Relaxed structures from a DFT study of AlMe2(OiPr) adsorbed on bare anatase TiO2(101)

They can include metastable forms and reference structures, such as a clean host or a free molecule. Learned potentials proposed many of the starting structures, and made any amorphous part.

A slab (AlC5H13O97Ti48), relaxed in r2SCAN+rVV10 with the first 36 atoms held:
164
Lattice="11.3252 0 0 0 10.2475 0 0 0 37" pbc="T T F"
O 3.773 1.525 5
O 7.548 1.525 5
O 11.323 1.525 5
O 1.885 6.649 5
O 5.661 6.649 5
O 9.436 6.649 5
O 1.886 3.627 5.66
O 5.661 3.627 5.66
O 9.436 3.627 5.66
O 3.773 8.751 5.66
O 7.548 8.751 5.66
O 11.323 8.751 5.66
Ti 3.774 3.12 5.878
Ti 7.549 3.12 5.878
Ti 11.324 3.12 5.878
Ti 1.886 8.243 5.878
Ti 5.661 8.243 5.878
Ti 9.436 8.243 5.878
Ti 3.773 0.345 6.408
Ti 7.548 0.345 6.408
Ti 11.323 0.345 6.408
O 3.773 5.083 6.402
O 7.548 5.083 6.402
O 11.323 5.083 6.402
Ti 1.885 5.469 6.408
Ti 5.66 5.469 6.408
Ti 9.435 5.469 6.408
O 1.886 10.207 6.402
O 5.661 10.207 6.402
O 9.436 10.207 6.402
O 3.773 2.171 7.378
O 7.549 2.171 7.378
O 11.324 2.171 7.378
O 1.886 7.295 7.378
O 5.661 7.295 7.378
O 9.436 7.295 7.378
O 1.885 5.048 8.444
O 5.663 5.047 8.447
O 9.435 5.045 8.447
O -0.001 10.158 8.458
O 3.774 10.155 8.469
O 7.547 10.16 8.456
Ti 3.779 1.64 9.318
Ti 7.548 1.667 9.323
Ti 11.321 1.662 9.322
Ti 1.888 6.809 9.306
Ti 5.661 6.8 9.318
Ti 9.436 6.8 9.318
O 1.888 2.062 9.368
O 5.661 2.063 9.372
O 9.437 2.065 9.37
O 0 7.199 9.371
O 3.772 7.199 9.375
O 7.549 7.199 9.372
O -0.001 3.564 9.925
O 3.775 3.566 9.919
O 7.549 3.565 9.932
Ti 1.893 3.933 9.966
Ti 5.655 3.946 9.981
Ti 9.437 3.949 9.981
O 1.886 8.687 9.965
O 5.661 8.688 9.965
O 9.437 8.689 9.96
Ti 7.548 9.079 10.004
Ti 11.323 9.077 10.011
Ti 3.776 9.066 10.053
O 7.552 0.612 10.848
O 1.893 5.739 10.836
O 5.653 5.739 10.84
O 9.44 5.737 10.837
O 3.776 0.609 10.858
O 11.324 0.609 10.85
O 1.892 3.533 11.925
O 5.654 3.539 11.939
O 9.441 3.538 11.946
O 3.773 8.647 12.016
O 0.001 8.652 11.989
O 7.546 8.659 11.98
Ti 1.89 5.363 12.743
Ti 3.784 0.146 12.83
Ti 7.549 0.194 12.826
Ti 11.318 0.185 12.827
Ti 5.662 5.334 12.793
Ti 9.436 5.333 12.796
O 7.55 5.727 12.846
O 1.89 0.57 12.86
O 5.662 0.572 12.865
O 9.438 0.574 12.868
O 0.001 5.724 12.856
O 3.772 5.714 12.889
O 0 2.075 13.417
O 3.775 2.08 13.421
O 7.552 2.078 13.416
Ti 1.898 2.449 13.422
Ti 5.656 2.474 13.459
Ti 9.438 2.481 13.468
O 1.885 7.19 13.49
O 5.662 7.195 13.479
O 9.437 7.202 13.452
Ti 7.549 7.604 13.509
Ti 11.32 7.602 13.534
Ti 3.779 7.572 13.651
O 1.866 4.227 14.287
O 5.693 4.232 14.316
O 9.431 4.237 14.327
O 0.01 9.371 14.379
O 3.778 9.378 14.401
O 7.551 9.371 14.374
O 1.882 2.007 15.419
O 5.662 1.996 15.405
O 9.442 1.998 15.423
O 3.786 7.147 15.543
O 7.568 7.136 15.452
O 11.277 7.141 15.484
Ti 1.9 3.945 16.181
Ti 5.658 3.857 16.333
O 7.555 4.235 16.345
O 11.318 4.237 16.328
O 3.786 4.279 16.256
Ti 9.438 3.839 16.362
Ti 3.782 8.912 16.435
Ti 0.012 8.974 16.429
Ti 7.55 8.968 16.422
O 5.66 9.344 16.446
O 1.898 9.409 16.431
O 9.454 9.361 16.44
Ti 1.917 1.095 16.926
Ti 5.652 1.079 16.921
Ti 9.445 1.074 16.936
Ti 7.558 6.179 16.945
O 1.866 5.69 17.018
Ti 11.3 6.183 16.998
O 0.025 0.604 17.177
O 3.777 0.592 17.169
O 7.551 0.572 17.151
O 5.692 5.671 17.166
O 9.431 5.663 17.182
Ti 3.782 6.113 17.221
O 5.638 2.694 17.766
O 9.441 2.683 17.794
O 2.005 2.81 17.793
O 0.034 7.808 17.84
O 7.552 7.784 17.825
O 3.754 7.811 17.9
H 11.089 4.41 19.009
O 3.579 5.09 18.962
Al 2.261 3.802 19.342
H 0.697 5.886 19.451
H 6.019 4.26 19.632
C 0.578 4.809 19.629
H 4.933 6.512 19.567
C 4.42 5.658 20.021
H 3.738 1.924 20.308
C 5.464 4.661 20.479
C 2.827 2.438 20.63
H 2.038 1.677 20.691
H 0.199 4.738 20.654
H 2.816 6.899 20.753
H 5.011 3.826 21.012
C 3.537 6.177 21.137
H 6.162 5.162 21.153
H 2.997 5.36 21.624
H 2.993 2.787 21.652
H 4.15 6.669 21.894

A slab (AlC5H13O97Ti48), relaxed in r2SCAN+rVV10 with the first 36 atoms held:
164
Lattice="11.3252 0 0 0 10.2475 0 0 0 37" pbc="T T F"
O 3.773 1.525 5
O 7.548 1.525 5
O 11.323 1.525 5
O 1.885 6.649 5
O 5.661 6.649 5
O 9.436 6.649 5
O 1.886 3.627 5.66
O 5.661 3.627 5.66
O 9.436 3.627 5.66
O 3.773 8.751 5.66
O 7.548 8.751 5.66
O 11.323 8.751 5.66
Ti 3.774 3.12 5.878
Ti 7.549 3.12 5.878
Ti 11.324 3.12 5.878
Ti 1.886 8.243 5.878
Ti 5.661 8.243 5.878
Ti 9.436 8.243 5.878
Ti 3.773 0.345 6.408
Ti 7.548 0.345 6.408
Ti 11.323 0.345 6.408
O 3.773 5.083 6.402
O 7.548 5.083 6.402
O 11.323 5.083 6.402
Ti 1.885 5.469 6.408
Ti 5.66 5.469 6.408
Ti 9.435 5.469 6.408
O 1.886 10.207 6.402
O 5.661 10.207 6.402
O 9.436 10.207 6.402
O 3.773 2.171 7.378
O 7.549 2.171 7.378
O 11.324 2.171 7.378
O 1.886 7.295 7.378
O 5.661 7.295 7.378
O 9.436 7.295 7.378
O 9.438 5.039 8.45
O 7.548 10.165 8.448
O 1.885 5.034 8.462
O 5.658 5.039 8.45
O 3.773 10.166 8.452
O 11.323 10.166 8.452
Ti -0.001 1.67 9.32
Ti 3.772 1.67 9.32
Ti 7.548 1.671 9.319
Ti 1.885 6.777 9.316
Ti 5.66 6.794 9.32
Ti 9.436 6.794 9.32
O 1.886 2.07 9.373
O 5.66 2.071 9.37
O 9.436 2.071 9.37
O 0 7.191 9.372
O 3.771 7.191 9.372
O 7.548 7.193 9.367
O 7.548 3.565 9.947
O 1.885 8.688 9.938
O 5.659 8.689 9.938
O 9.437 8.689 9.938
O -0.001 3.564 9.95
O 3.772 3.563 9.95
Ti 1.885 3.94 10.024
Ti 5.66 3.952 9.991
Ti 9.436 3.951 9.991
Ti 0.003 9.072 9.99
Ti 3.768 9.072 9.99
Ti 7.548 9.073 9.985
O 0.006 0.613 10.847
O 3.765 0.613 10.847
O 7.548 0.609 10.839
O 5.661 5.735 10.842
O 9.434 5.735 10.841
O 1.885 5.727 10.851
O 1.885 3.515 12.002
O 5.649 3.532 11.958
O 9.446 3.532 11.958
O 3.772 8.658 11.955
O 7.547 8.654 11.951
O 11.324 8.658 11.954
Ti 0 0.198 12.806
Ti 3.77 0.198 12.806
Ti 7.548 0.193 12.803
Ti 1.885 5.289 12.802
Ti 5.66 5.318 12.81
Ti 9.435 5.318 12.81
O 1.885 0.586 12.887
O 5.657 0.58 12.858
O 9.438 0.58 12.858
O 0 5.698 12.857
O 3.77 5.698 12.857
O 7.547 5.7 12.855
O 7.548 2.077 13.407
O 1.885 7.195 13.425
O 5.659 7.196 13.428
O 9.436 7.196 13.428
O 3.772 2.065 13.474
O 11.323 2.066 13.474
Ti 5.661 2.474 13.482
Ti 9.434 2.474 13.481
Ti 0.006 7.588 13.471
Ti 3.764 7.588 13.471
Ti 7.547 7.597 13.476
Ti 1.885 2.449 13.595
O 5.658 4.235 14.348
O 9.435 4.234 14.347
O 0.007 9.347 14.343
O 3.762 9.347 14.343
O 7.548 9.351 14.338
O 1.885 4.249 14.376
O 5.706 1.994 15.42
O 9.389 1.993 15.419
O 3.772 7.106 15.419
O 7.547 7.1 15.428
O 11.322 7.107 15.419
O 1.886 2.022 15.544
Ti 1.883 3.832 16.357
Ti 5.657 3.823 16.386
Ti 9.435 3.824 16.385
O 3.773 4.221 16.388
O 7.546 4.213 16.386
O 11.319 4.223 16.384
Ti 7.548 8.92 16.385
Ti 3.803 8.953 16.353
Ti 11.292 8.954 16.354
O 5.672 9.315 16.355
O 9.422 9.316 16.355
O 1.885 9.373 16.423
Ti 5.682 1.043 16.916
Ti 9.413 1.043 16.916
Ti 3.771 6.175 16.93
Ti 7.546 6.156 16.933
Ti 11.321 6.176 16.929
O 3.819 0.542 17.087
O 11.276 0.542 17.088
Ti 1.885 0.942 17.121
O 7.547 0.51 17.172
O 1.883 5.685 17.155
O 5.659 5.662 17.157
O 9.434 5.662 17.158
O 5.664 2.64 17.791
O 9.431 2.641 17.79
O 3.785 7.788 17.785
O 7.547 7.762 17.804
O 11.309 7.788 17.785
O 1.877 2.782 17.888
O 1.889 0.691 19.087
H 1.891 8.886 19.052
Al 1.875 2.448 19.688
C 1.889 9.677 19.805
H 4.441 2.57 20.037
H 4.036 9.678 19.997
H 11.066 9.673 19.988
H 10.636 2.491 20.064
H 0.021 4.059 20.394
H 3.678 4.109 20.396
C 0.182 2.98 20.506
C 3.559 3.022 20.497
C 0.621 9.581 20.627
C 3.154 9.585 20.632
H 0.577 8.612 21.126
H 3.198 8.616 21.132
H 0.586 0.117 21.388
H 3.183 0.121 21.393
H 0.163 2.785 21.583
H 3.598 2.816 21.571

A slab (AlC5H13O97Ti48), relaxed in r2SCAN+rVV10 with the first 36 atoms held:
164
Lattice="11.3252 0 0 0 10.2475 0 0 0 37" pbc="T T F"
O 3.773 1.525 5
O 7.548 1.525 5
O 11.323 1.525 5
O 1.885 6.649 5
O 5.661 6.649 5
O 9.436 6.649 5
O 1.886 3.627 5.66
O 5.661 3.627 5.66
O 9.436 3.627 5.66
O 3.773 8.751 5.66
O 7.548 8.751 5.66
O 11.323 8.751 5.66
Ti 3.774 3.12 5.878
Ti 7.549 3.12 5.878
Ti 11.324 3.12 5.878
Ti 1.886 8.243 5.878
Ti 5.661 8.243 5.878
Ti 9.436 8.243 5.878
Ti 3.773 0.345 6.408
Ti 7.548 0.345 6.408
Ti 11.323 0.345 6.408
O 3.773 5.083 6.402
O 7.548 5.083 6.402
O 11.323 5.083 6.402
Ti 1.885 5.469 6.408
Ti 5.66 5.469 6.408
Ti 9.435 5.469 6.408
O 1.886 10.207 6.402
O 5.661 10.207 6.402
O 9.436 10.207 6.402
O 3.773 2.171 7.378
O 7.549 2.171 7.378
O 11.324 2.171 7.378
O 1.886 7.295 7.378
O 5.661 7.295 7.378
O 9.436 7.295 7.378
O 7.549 10.165 8.448
O 1.886 5.035 8.462
O 5.659 5.04 8.45
O 9.438 5.04 8.45
O 3.773 10.166 8.452
O 11.324 10.166 8.452
Ti 0 1.671 9.32
Ti 3.773 1.671 9.32
Ti 7.549 1.672 9.319
Ti 1.886 6.778 9.316
Ti 5.66 6.795 9.32
Ti 9.437 6.795 9.32
O 1.886 2.07 9.373
O 5.661 2.071 9.37
O 9.437 2.071 9.37
O 0.001 7.191 9.372
O 3.771 7.191 9.372
O 7.549 7.193 9.367
O 7.549 3.565 9.947
O 1.886 8.688 9.939
O 5.66 8.689 9.938
O 9.438 8.689 9.938
O 0 3.564 9.951
O 3.772 3.564 9.951
Ti 1.886 3.94 10.024
Ti 5.66 3.952 9.991
Ti 9.437 3.952 9.991
Ti 0.004 9.072 9.99
Ti 3.769 9.072 9.99
Ti 7.549 9.073 9.985
O 0.007 0.613 10.847
O 3.766 0.613 10.847
O 7.549 0.609 10.839
O 5.663 5.735 10.842
O 9.435 5.735 10.842
O 1.886 5.727 10.851
O 1.886 3.516 12.002
O 5.651 3.533 11.959
O 9.448 3.533 11.959
O 0 8.659 11.955
O 3.773 8.659 11.955
O 7.549 8.654 11.952
Ti 0.001 0.199 12.807
Ti 3.772 0.199 12.807
Ti 7.549 0.194 12.803
Ti 1.887 5.29 12.802
Ti 5.662 5.319 12.81
Ti 9.437 5.319 12.81
O 1.887 0.587 12.887
O 5.658 0.581 12.858
O 9.44 0.581 12.858
O 0.002 5.699 12.857
O 3.772 5.699 12.857
O 7.549 5.701 12.856
O 7.549 2.078 13.408
O 1.887 7.196 13.426
O 5.661 7.197 13.429
O 9.438 7.197 13.429
O 0 2.066 13.475
O 3.773 2.066 13.475
Ti 5.663 2.475 13.482
Ti 9.435 2.475 13.482
Ti 0.008 7.589 13.472
Ti 3.765 7.589 13.472
Ti 7.549 7.598 13.477
Ti 1.887 2.45 13.595
O 5.661 4.236 14.348
O 9.438 4.236 14.348
O 0.009 9.348 14.343
O 3.764 9.348 14.343
O 7.549 9.352 14.338
O 1.887 4.25 14.376
O 5.708 1.995 15.42
O 9.391 1.995 15.42
O -0.001 7.108 15.42
O 3.774 7.108 15.42
O 7.549 7.101 15.429
O 1.887 2.023 15.545
Ti 1.887 3.834 16.356
Ti 5.661 3.825 16.386
Ti 9.438 3.825 16.386
O 3.777 4.224 16.386
O 7.55 4.215 16.386
O 11.322 4.224 16.386
Ti 7.55 8.921 16.385
Ti 3.805 8.955 16.354
Ti 11.295 8.955 16.355
O 5.675 9.317 16.355
O 9.425 9.317 16.355
O 1.887 9.375 16.425
Ti 5.684 1.045 16.916
Ti 9.415 1.045 16.916
Ti 0 6.177 16.93
Ti 3.774 6.177 16.93
Ti 7.55 6.158 16.934
O 3.821 0.543 17.088
O 11.279 0.544 17.089
Ti 1.887 0.944 17.122
O 7.55 0.512 17.173
O 1.887 5.687 17.155
O 5.663 5.663 17.158
O 9.437 5.663 17.158
O 5.665 2.642 17.791
O 9.434 2.643 17.791
O 3.788 7.79 17.786
O 7.55 7.763 17.804
O 11.312 7.79 17.786
O 1.887 2.785 17.888
O 1.89 0.696 19.089
H 1.897 8.892 19.058
Al 1.888 2.454 19.689
C 1.893 9.685 19.81
H 4.04 9.693 20.001
H 11.071 9.676 19.995
H 4.454 2.542 20.056
H 10.648 2.531 20.058
H 0.056 4.088 20.395
H 3.712 4.095 20.396
C 0.2 3.005 20.504
C 3.575 3.011 20.504
C 0.626 9.589 20.633
C 3.159 9.598 20.637
H 0.584 8.622 21.136
H 3.206 8.631 21.139
H 0.591 0.128 21.391
H 3.186 0.137 21.395
H 0.175 2.808 21.581
H 3.601 2.812 21.58

A slab (AlC5H13O97Ti48), relaxed in r2SCAN+rVV10 with the first 36 atoms held:
164
Lattice="11.3252 0 0 0 10.2475 0 0 0 37" pbc="T T F"
O 3.773 1.525 5
O 7.548 1.525 5
O 11.323 1.525 5
O 1.885 6.649 5
O 5.661 6.649 5
O 9.436 6.649 5
O 1.886 3.627 5.66
O 5.661 3.627 5.66
O 9.436 3.627 5.66
O 3.773 8.751 5.66
O 7.548 8.751 5.66
O 11.323 8.751 5.66
Ti 3.774 3.12 5.878
Ti 7.549 3.12 5.878
Ti 11.324 3.12 5.878
Ti 1.886 8.243 5.878
Ti 5.661 8.243 5.878
Ti 9.436 8.243 5.878
Ti 3.773 0.345 6.408
Ti 7.548 0.345 6.408
Ti 11.323 0.345 6.408
O 3.773 5.083 6.402
O 7.548 5.083 6.402
O 11.323 5.083 6.402
Ti 1.885 5.469 6.408
Ti 5.66 5.469 6.408
Ti 9.435 5.469 6.408
O 1.886 10.207 6.402
O 5.661 10.207 6.402
O 9.436 10.207 6.402
O 3.773 2.171 7.378
O 7.549 2.171 7.378
O 11.324 2.171 7.378
O 1.886 7.295 7.378
O 5.661 7.295 7.378
O 9.436 7.295 7.378
O 3.774 10.171 8.444
O 7.549 10.168 8.447
O 11.321 10.17 8.448
O 1.885 5.032 8.469
O 5.66 5.035 8.457
O 9.437 5.037 8.455
Ti 0 1.675 9.318
Ti 3.772 1.685 9.306
Ti 7.549 1.676 9.318
Ti 1.88 6.762 9.318
Ti 5.664 6.787 9.322
Ti 9.437 6.791 9.323
O 1.887 2.075 9.376
O 5.66 2.075 9.37
O 9.436 2.075 9.372
O 3.771 7.186 9.367
O 7.548 7.189 9.369
O 11.324 7.187 9.372
O 1.884 8.69 9.921
O 5.66 8.688 9.926
O 9.436 8.688 9.933
O 3.774 3.563 9.964
O 7.548 3.565 9.959
O 11.324 3.564 9.963
Ti 5.662 3.953 10.009
Ti 9.437 3.955 10.002
Ti 0.005 9.07 9.983
Ti 3.765 9.057 9.966
Ti 7.547 9.073 9.981
Ti 1.884 3.941 10.056
O 0.008 0.615 10.841
O 3.768 0.616 10.835
O 7.545 0.613 10.837
O 5.661 5.733 10.849
O 9.433 5.735 10.848
O 1.883 5.733 10.859
O 0.004 8.662 11.942
O 3.768 8.657 11.925
O 7.544 8.662 11.946
O 1.886 3.523 12.017
O 5.659 3.53 11.987
O 9.442 3.535 11.977
Ti 3.771 0.239 12.742
Ti 0 0.21 12.795
Ti 7.549 0.208 12.796
O 9.437 0.602 12.847
Ti 1.874 5.267 12.829
Ti 5.666 5.311 12.826
Ti 9.435 5.319 12.825
O 1.889 0.591 12.889
O 5.659 0.598 12.858
O 3.769 5.694 12.858
O 7.546 5.698 12.867
O 11.322 5.696 12.866
O 7.548 2.079 13.444
O 1.884 7.203 13.42
O 5.659 7.199 13.416
O 9.433 7.201 13.418
Ti 3.759 7.571 13.42
O -0.001 2.07 13.486
O 3.777 2.067 13.484
Ti 5.666 2.479 13.529
Ti 9.437 2.48 13.504
Ti 0.005 7.598 13.462
Ti 7.546 7.605 13.469
Ti 1.883 2.445 13.66
O 3.788 9.352 14.288
O 7.556 9.361 14.327
O 11.3 9.355 14.319
O 5.647 4.247 14.377
O 9.433 4.247 14.371
O 1.879 4.253 14.403
O 9.403 2.014 15.446
O -0.001 7.122 15.411
O 3.776 7.127 15.413
O 7.542 7.121 15.423
O 1.894 2.023 15.548
O 5.711 2.018 15.479
Ti 3.764 9.068 16.179
Ti 0.006 8.984 16.336
O 1.881 9.396 16.285
O 5.67 9.359 16.328
Ti 1.868 3.787 16.432
Ti 5.646 3.848 16.428
Ti 9.433 3.848 16.416
O 7.529 4.237 16.436
O 11.321 4.225 16.438
O 3.757 4.277 16.435
Ti 7.551 8.961 16.364
O 9.432 9.358 16.35
Ti 9.428 1.057 16.937
Ti 0.006 6.208 16.929
Ti 3.741 6.212 16.918
Ti 7.538 6.196 16.935
O 3.799 0.565 17.026
Ti 5.688 1.058 16.99
O 11.302 0.56 17.124
O 7.556 0.539 17.181
Ti 1.88 0.991 17.246
O 1.881 5.715 17.169
O 5.633 5.723 17.173
O 9.431 5.696 17.152
O 5.627 2.68 17.838
O 9.435 2.663 17.818
O 0.018 7.824 17.774
O 7.544 7.803 17.794
O 3.666 7.923 17.784
O 1.864 2.689 17.905
O 2.122 0.002 19.011
H 5.949 9.376 19.092
Al 3.415 8.905 19.328
H 5.082 0.669 19.414
H 11.234 1.66 19.534
C 5.13 9.843 19.651
H 10.846 10.171 19.696
C 0.06 0.763 20.138
H 2.297 2.449 20.222
C 1.53 0.433 20.289
H 1.665 7.332 20.36
H 3.28 6.654 20.519
C 2.704 7.585 20.593
H 5.448 9.814 20.698
C 2.333 1.578 20.876
H 1.611 9.809 20.947
H 3.375 1.294 21.025
H 10.968 0.952 21.129
H 2.74 7.88 21.645
H 1.914 1.853 21.846

A slab (AlC5H13O97Ti48), relaxed in r2SCAN+rVV10 with the first 36 atoms held:
164
Lattice="11.3252 0 0 0 10.2475 0 0 0 37" pbc="T T F"
O 3.773 1.525 5
O 7.548 1.525 5
O 11.323 1.525 5
O 1.885 6.649 5
O 5.661 6.649 5
O 9.436 6.649 5
O 1.886 3.627 5.66
O 5.661 3.627 5.66
O 9.436 3.627 5.66
O 3.773 8.751 5.66
O 7.548 8.751 5.66
O 11.323 8.751 5.66
Ti 3.774 3.12 5.878
Ti 7.549 3.12 5.878
Ti 11.324 3.12 5.878
Ti 1.886 8.243 5.878
Ti 5.661 8.243 5.878
Ti 9.436 8.243 5.878
Ti 3.773 0.345 6.408
Ti 7.548 0.345 6.408
Ti 11.323 0.345 6.408
O 3.773 5.083 6.402
O 7.548 5.083 6.402
O 11.323 5.083 6.402
Ti 1.885 5.469 6.408
Ti 5.66 5.469 6.408
Ti 9.435 5.469 6.408
O 1.886 10.207 6.402
O 5.661 10.207 6.402
O 9.436 10.207 6.402
O 3.773 2.171 7.378
O 7.549 2.171 7.378
O 11.324 2.171 7.378
O 1.886 7.295 7.378
O 5.661 7.295 7.378
O 9.436 7.295 7.378
O 0.001 10.168 8.447
O 1.887 5.037 8.456
O 5.657 5.032 8.464
O 9.433 5.034 8.456
O 3.773 10.17 8.45
O 7.549 10.171 8.45
Ti 0 1.675 9.319
Ti 3.773 1.675 9.32
Ti 7.54 1.676 9.317
Ti 1.889 6.794 9.323
Ti 5.662 6.773 9.315
Ti 9.439 6.785 9.308
O 1.886 2.075 9.374
O 5.657 2.075 9.373
O 9.434 2.071 9.369
O 3.777 7.189 9.372
O 7.551 7.19 9.372
O 11.323 7.19 9.368
O 1.888 8.689 9.931
O 5.663 8.69 9.927
O 9.438 8.689 9.93
O 3.771 3.564 9.968
O 7.544 3.565 9.957
O 11.323 3.563 9.956
Ti 5.658 3.945 10.041
Ti 9.433 3.934 10.011
Ti 1.885 3.958 10.003
Ti 3.782 9.071 9.984
Ti 7.547 9.069 9.984
Ti 11.323 9.072 9.98
O 3.779 0.613 10.844
O 7.535 0.627 10.847
O 11.319 0.612 10.839
O 1.888 5.741 10.848
O 5.668 5.733 10.849
O 9.447 5.728 10.841
O 0.01 8.661 11.947
O 3.776 8.664 11.947
O 7.549 8.675 11.932
O 1.877 3.546 11.978
O 5.666 3.527 12.017
O 9.416 3.514 11.983
Ti 3.767 0.205 12.797
Ti 7.531 0.231 12.793
Ti 11.324 0.207 12.797
Ti 1.898 5.327 12.824
Ti 5.668 5.291 12.813
Ti 9.446 5.313 12.77
O 3.779 5.708 12.849
O 1.882 0.585 12.868
O 5.653 0.603 12.907
O 9.428 0.605 12.864
O 0.008 5.704 12.859
O 7.559 5.696 12.854
O 0.003 2.08 13.423
O 3.757 2.081 13.433
O 1.892 7.203 13.44
O 5.669 7.212 13.4
O 9.444 7.202 13.401
Ti 7.552 7.591 13.434
Ti 1.883 2.487 13.501
Ti -0.001 7.603 13.464
Ti 3.792 7.596 13.465
O 7.539 2.066 13.561
Ti 9.44 2.448 13.558
Ti 5.633 2.47 13.64
O 9.476 4.255 14.338
O 3.759 9.348 14.335
O 7.559 9.355 14.302
O 11.302 9.359 14.335
O 1.923 4.249 14.379
O 5.655 4.293 14.389
O 1.86 2.014 15.445
O 3.812 7.097 15.42
O 11.319 7.123 15.428
O 7.551 7.154 15.382
O 9.586 2.036 15.514
O 5.468 2.119 15.546
O 7.572 4.364 16.2
Ti 9.447 3.917 16.272
Ti 3.721 8.942 16.347
Ti 7.54 8.994 16.281
O 1.851 9.336 16.338
Ti 1.933 3.841 16.419
Ti 5.757 3.821 16.388
O 0.014 4.228 16.443
Ti 0.001 8.937 16.366
O 5.63 9.347 16.363
O 9.453 9.398 16.386
O 3.825 4.193 16.532
O 7.527 0.604 16.829
Ti 1.875 1.062 16.938
Ti 0.021 6.179 16.933
Ti 3.825 6.176 16.939
Ti 7.558 6.241 16.904
O 3.708 0.531 17.103
Ti 5.646 0.892 17.098
Ti 9.47 0.987 17.056
O 1.914 5.685 17.137
O 9.448 5.722 17.139
O 11.324 0.54 17.232
O 5.705 5.703 17.199
O 7.554 7.865 17.736
O 1.891 2.65 17.826
O 6.264 2.723 17.846
O 9.097 2.861 17.756
O 0.015 7.789 17.799
O 3.746 7.793 17.784
Al 7.753 2.413 18.875
O 8.773 0.855 19.003
C 5.551 0.449 19.183
H 5.243 9.645 19.21
H 9.767 8.633 19.477
H 4.771 1.07 19.627
H 0.05 0.337 19.787
H 6.46 0.53 19.788
H 8.119 8.763 20.101
C 9.274 0.331 20.258
C 9.151 9.071 20.265
H 10.771 1.89 20.392
H 7.292 4.401 20.388
C 10.694 0.807 20.499
C 7.586 3.36 20.56
H 8.621 0.754 21.032
H 8.516 3.38 21.133
H 6.813 2.929 21.202
H 9.491 8.677 21.226
H 11.013 0.533 21.506
